Relaxed structures: P-6m2 WN(10-10) on Fm-3m MgO(100)

1 cell of WN(10-10) on 1 of MgO(100), with [0001] along [011]; the film is strained by +4.0% and +2.5% in the plane and −2.1% along its normal. The learned potential PET-MAD placed the film on the substrate, for up to three pairs of terminations. DFT then relaxed up to 6 Å on each side of the interface, with the rest of the substrate held and the rest of the film rigid, and the same atoms of each slab alone.

The strained slab of P-6m2 WN(10-10) alone (5 N and 5 W atoms), relaxed in r2SCAN+rVV10:
10
Lattice="2.9591 0 0 0 2.9591 0 0 0 24" pbc="T T F"
N 2.949 0.011 6.892
W 1.47 1.488 7.552
N 2.958 1.493 9.205
W 1.466 0.015 9.934
N 2.943 0.013 11.586
W 1.467 1.494 12.376
N 2.947 1.496 13.979
W 1.483 0.016 14.82
N 0.002 0.017 16.443
W 1.473 1.495 17.086
